Relaxed structures: P63/mmc BN(0001) on P-3m1 SnSe2(0001)

7 cells of BN(0001) on 3 of SnSe2(0001), with [5-4-10] along [1-100]; the film is strained by +0.3% and +0.3% in the plane and +0.5% along its normal. The learned potential PET-MAD placed the film on the substrate, for up to three pairs of terminations. DFT then relaxed up to 6 Å on each side of the interface, with the rest of the substrate held and the rest of the film rigid, and the same atoms of each slab alone.

The strained slab of P63/mmc BN(0001) alone (42 B and 42 N atoms), relaxed in r2SCAN+rVV10:
84
Lattice="0 6.6416 0 -5.7518 -3.3208 0 0 0 30.24" pbc="T T F"
N -4.256 -1.884 6.782
B -5.625 -1.41 6.783
B -3.16 -0.935 6.783
N -3.434 0.488 6.782
B -4.803 0.962 6.783
N -0.969 0.962 6.782
B -2.338 1.437 6.782
N -5.077 2.385 6.782
N -2.612 2.86 6.782
B -3.982 3.334 6.783
N -0.147 3.334 6.782
B -1.516 3.809 6.783
N -1.79 5.232 6.782
B -0.695 6.181 6.783
B -4.271 -1.896 10.124
N -5.641 -1.421 10.123
N -3.176 -0.947 10.123
B -3.449 0.476 10.123
N -4.819 0.951 10.123
B -0.984 0.951 10.123
N -2.354 1.425 10.123
B -5.093 2.374 10.123
B -2.628 2.848 10.123
N -3.997 3.323 10.123
B -0.162 3.323 10.123
N -1.532 3.797 10.123
B -1.806 5.22 10.123
N -0.711 6.169 10.123
N -4.268 -1.889 13.492
B -5.637 -1.414 13.492
B -3.172 -0.94 13.492
N -3.446 0.483 13.492
B -4.816 0.958 13.492
N -0.981 0.958 13.492
B -2.351 1.432 13.492
N -5.09 2.381 13.492
N -2.625 2.855 13.492
B -3.994 3.33 13.492
N -0.16 3.33 13.492
B -1.529 3.804 13.492
N -1.803 5.227 13.492
B -0.707 6.176 13.492
B -4.268 -1.889 16.744
N -5.637 -1.414 16.744
N -3.172 -0.94 16.744
B -3.446 0.483 16.744
N -4.816 0.958 16.744
B -0.981 0.958 16.744
N -2.351 1.432 16.744
B -5.09 2.381 16.744
B -2.625 2.855 16.744
N -3.994 3.33 16.744
B -0.16 3.33 16.744
N -1.529 3.804 16.744
B -1.803 5.227 16.744
N -0.707 6.176 16.744
N -4.265 -1.892 20.106
B -5.634 -1.418 20.105
B -3.169 -0.943 20.105
N -3.443 0.48 20.106
B -4.813 0.954 20.105
N -0.978 0.955 20.106
B -2.348 1.428 20.105
N -5.087 2.378 20.106
N -2.622 2.852 20.106
B -3.991 3.326 20.105
N -0.157 3.327 20.106
B -1.526 3.8 20.105
N -1.8 5.224 20.106
B -0.704 6.172 20.105
B -4.269 -1.903 23.458
N -5.638 -1.429 23.457
N -3.173 -0.954 23.457
B -3.447 0.469 23.458
N -4.817 0.943 23.457
B -0.982 0.943 23.458
N -2.352 1.418 23.457
B -5.091 2.366 23.458
B -2.626 2.841 23.458
N -3.995 3.315 23.457
B -0.161 3.315 23.458
N -1.53 3.79 23.457
B -1.804 5.213 23.458
N -0.708 6.162 23.457
